Relaxed surfaces of Ga2SiS (I-42d)

Miller indices refer to the conventional cell with roughly a = 5.6 Å, c = 11.4 Å. A slab's termination, or an adsorbate's site, needn't be the most stable one. Unless it was free, the lattice is the bulk crystal's, which may come from another functional.

A (110) slab with CO added as an adsorbate (CGa12OS6Si6), relaxed in r2SCAN with the first 12 atoms held:
26
Lattice="6.8464 0 0 -2.3701 6.4231 0 0 0 23.8106" pbc="T T F"
Si 2.435 3.182 5.287
S 6.772 0.017 5.833
Ga 0.4 2.281 6.183
Ga 2.307 5.367 6.228
Ga 3.269 2.415 7.437
S 5.607 3.243 7.642
Si 3.314 0.061 7.792
Ga -1.284 5.677 7.782
S 2.157 3.292 9.582
Si 6.77 0.023 9.714
Ga -0.096 2.412 9.697
Ga 2.125 5.748 9.73
Ga 3.306 2.538 11.588
Si 5.582 3.235 11.596
Ga -1.287 5.623 11.61
S 3.341 0.077 11.732
Ga -0.097 2.477 13.528
Si 2.133 3.277 13.535
S 6.796 0.03 13.645
Ga 2.081 5.645 13.847
Ga 3.487 2.145 15.1
Ga -0.919 5.516 15.258
S 5.594 3.193 15.495
Si 1.233 6.376 15.999
C 4.644 5.956 17.073
O 4.487 6.189 18.163

A (110) slab with CO added as an adsorbate (CGa12OS6Si6), relaxed in r2SCAN with the first 12 atoms held:
26
Lattice="6.8464 0 0 -2.3701 6.4231 0 0 0 23.8106" pbc="T T F"
Si 2.435 3.182 5.287
S 6.772 0.017 5.833
Ga 0.4 2.281 6.183
Ga 2.307 5.367 6.228
Ga 3.269 2.415 7.437
S 5.607 3.243 7.642
Si 3.314 0.061 7.792
Ga -1.284 5.677 7.782
S 2.157 3.292 9.582
Si 6.77 0.023 9.714
Ga -0.096 2.412 9.697
Ga 2.125 5.748 9.73
Ga 3.305 2.534 11.58
Si 5.579 3.233 11.596
Ga -1.291 5.621 11.616
S 3.334 0.077 11.725
Ga -0.102 2.462 13.526
Si 2.13 3.254 13.509
S 6.769 0.027 13.666
Ga 2.041 5.609 13.839
Ga -0.797 5.528 15.123
Ga 3.448 2.286 15.222
S 5.611 3.258 15.483
Si 1.24 6.409 15.988
C 2.651 3.117 17.105
O 2.172 3.15 18.126
